Relaxed point defects in Li2Sn3O7 (P-1)

Each is one defect in a periodic cell, named by the atoms that it adds and removes. Nearby atoms may have rearranged, and its site needn't be the most stable one. Unless it was free, the lattice is the bulk crystal's, which may come from another functional.

One interstitial H atom (HLi16O56Sn24, charge +1), loosely relaxed in r2SCAN+rVV10:
97
Lattice="-1.6823 0.2663 -9.5749 -9.5428 3.4147 4.9157 1.2604 10.8478 -4.7281" pbc="T T T"
O -2.377 11.559 -13.141
Li -3.841 11.981 -11.908
O -1.097 7.989 -10.625
O -3.46 10.209 -10.623
O -0.465 11.193 -10.556
O -1.639 5.081 -10.482
O -5.838 12.218 -10.396
Sn -2.921 8.417 -9.659
Sn -1.136 3.237 -9.599
Sn -5.278 10.372 -9.592
Sn -2.215 11.558 -9.447
Sn -3.5 5.428 -9.336
Sn -7.654 12.561 -9.218
O -1.669 9.723 -8.578
O -2.877 3.621 -8.502
O -2.225 6.803 -8.421
O -4.505 8.875 -8.449
O -6.98 10.762 -8.377
O -4.031 11.701 -8.391
O -5.228 5.642 -8.348
O -7.789 7.808 -8.225
O -9.376 12.766 -8.221
Li -1.678 0.341 -7.852
Li -5.8 7.461 -7.79
Li -0.969 8.279 -7.153
Li -3.619 10.083 -7.133
Li -9.409 8.188 -7.04
Li -2.926 3.615 -6.468
Li -7.059 10.79 -6.366
O -0.95 3.26 -5.932
O -3.51 5.463 -5.891
O -4.262 2.226 -5.825
O -6.518 4.284 -5.801
O -8.88 6.469 -5.784
O -0.519 6.522 -5.849
O -0.073 9.374 -5.803
O -5.139 10.393 -5.817
O -2.362 11.431 -5.796
O -7.64 12.592 -5.786
O -5.872 7.489 -5.728
O -2.868 8.508 -5.708
O -8.355 9.365 -5.691
Sn -0.007 4.721 -4.922
Sn -5.224 5.643 -4.89
Sn -8.337 4.682 -4.823
Sn -2.333 6.669 -4.796
Sn -4.167 11.852 -4.793
Sn -9.375 12.799 -4.812
Sn -7.648 7.782 -4.686
Sn -0.596 1.735 -4.597
Sn -5.812 2.658 -4.577
Sn -4.657 8.832 -4.636
Sn -1.63 9.828 -4.576
Sn -9.943 9.807 -4.461
O -7.055 6.021 -3.758
O -1.566 5.163 -3.677
O -4.108 7.071 -3.693
O -2.325 1.94 -3.615
O -7.624 3.089 -3.592
O -4.867 4.127 -3.566
O -9.878 5.147 -3.577
O -1.13 8.025 -3.631
O -3.473 10.2 -3.612
O -5.722 12.311 -3.563
O -9.39 7.994 -3.546
O -6.401 9.025 -3.46
O -9 11.283 -3.466
Li -2.893 3.763 -3.023
Li -7.104 11.086 -2.85
H -6.161 8.691 -2.566
Li -6.352 4.494 -2.31
Li -0.676 6.275 -2.325
Li -9.011 6.242 -2.238
Li -4.125 7.018 -1.608
Li -8.304 14.196 -1.54
O -0.6 1.756 -1.141
O -2.184 6.682 -1.092
O -4.851 8.88 -1.056
O -5.943 2.799 -1.02
O -2.958 3.777 -0.982
O -5.481 5.657 -0.981
O -7.69 7.766 -0.942
O -8.3 4.82 -0.832
O -7.098 10.887 -0.838
Sn -2.333 1.967 -0.167
Sn -7.755 2.982 0.035
Sn -4.705 4.141 0.144
Sn -6.479 9.118 0.123
Sn -8.851 11.282 0.25
Sn -7.031 6.106 0.264
O -4.152 2.297 1.005
O -9.506 3.34 1.147
O -6.515 4.305 1.203
O -8.855 6.535 1.227
O -8.324 9.438 1.157
Li -6.106 2.584 2.508
O -7.605 2.957 3.747

One interstitial H atom (HLi16O56Sn24, charge -1), loosely relaxed in r2SCAN+rVV10:
97
Lattice="-1.6823 0.2663 -9.5749 -9.5428 3.4147 4.9157 1.2604 10.8478 -4.7281" pbc="T T T"
O -2.392 11.532 -13.158
Li -0.537 11.04 -12.689
Li -3.957 11.961 -11.94
O -1.093 8.013 -10.669
O -3.462 10.194 -10.678
O -0.527 11.118 -10.733
O -5.816 12.234 -10.464
O -1.683 5.074 -10.444
Sn -2.915 8.428 -9.686
Sn -5.253 10.383 -9.585
Sn -2.178 11.551 -9.616
Sn -1.093 3.268 -9.517
Sn -3.476 5.439 -9.329
Sn -7.635 12.552 -9.326
O -1.666 9.736 -8.619
O -2.862 3.58 -8.487
O -7.01 10.765 -8.461
O -4.044 11.693 -8.471
O -2.206 6.839 -8.44
O -4.467 8.885 -8.446
O -5.191 5.633 -8.335
O -9.367 12.745 -8.34
Li -5.802 7.49 -7.81
Li -0.973 8.288 -7.231
Li -9.074 8.051 -7.119
Li -3.589 10.146 -7.149
Li -2.901 3.58 -6.361
Li -7.077 10.78 -6.392
O -4.28 2.238 -5.909
O -3.511 5.442 -5.938
O -0.522 6.503 -5.938
O -0.094 9.371 -5.86
O -5.118 10.433 -5.859
O -6.539 4.285 -5.81
O -2.36 11.442 -5.78
O -8.864 6.489 -5.67
O -5.903 7.486 -5.741
O -2.912 8.537 -5.725
O -8.368 9.309 -5.733
O -7.638 12.658 -5.743
O -1.04 3.054 -5.467
Sn -5.238 5.669 -4.942
Sn -2.341 6.698 -4.884
Sn -4.197 11.884 -4.802
Sn -9.387 12.903 -4.824
Sn -8.321 4.703 -4.728
Sn -5.8 2.659 -4.611
Sn -4.747 8.87 -4.584
Sn -1.661 9.818 -4.615
Sn -7.627 7.84 -4.494
Sn -9.927 9.852 -4.543
O -1.545 5.264 -3.751
O -7 6 -3.747
O -4.088 7.071 -3.746
O -1.11 8.042 -3.694
O -7.626 3.045 -3.616
O -4.866 4.137 -3.62
O -9.957 5.085 -3.552
O -3.482 10.236 -3.628
O -5.74 12.404 -3.568
O -9.457 8.087 -3.515
O -6.434 9.12 -3.528
O -8.993 11.341 -3.528
O -2.691 1.803 -3.442
Sn -0.732 2.113 -3.436
Li -3.023 3.815 -3.018
Li -7.037 10.964 -2.984
H -1.112 3.545 -2.554
Li -0.683 6.304 -2.374
Li -6.38 4.529 -2.321
Li -4.091 7.08 -1.7
Li -9.832 5.098 -1.627
Li -8.219 14.047 -1.494
O -0.551 1.67 -1.129
O -8.03 4.769 -1.066
O -5.323 5.661 -1.075
O -2.169 6.682 -1.105
O -7.702 7.796 -1.08
O -4.72 8.921 -1.128
O -5.898 2.81 -1.026
O -2.927 3.762 -0.958
O -7.082 10.929 -0.97
Sn -2.337 1.958 -0.134
Sn -9.516 8.088 -0.07
Sn -6.443 9.12 -0.113
Sn -7.762 3.101 0.036
Sn -6.967 6.136 0.02
Sn -4.679 4.155 0.129
Sn -8.851 11.248 0.15
O -4.145 2.304 1.013
O -8.274 9.45 1.016
O -5.977 7.564 1.119
O -9.547 3.573 1.181
O -6.463 4.386 1.162
O -8.531 6.622 1.234
Li -6.082 2.718 2.485
O -7.58 3.026 3.738
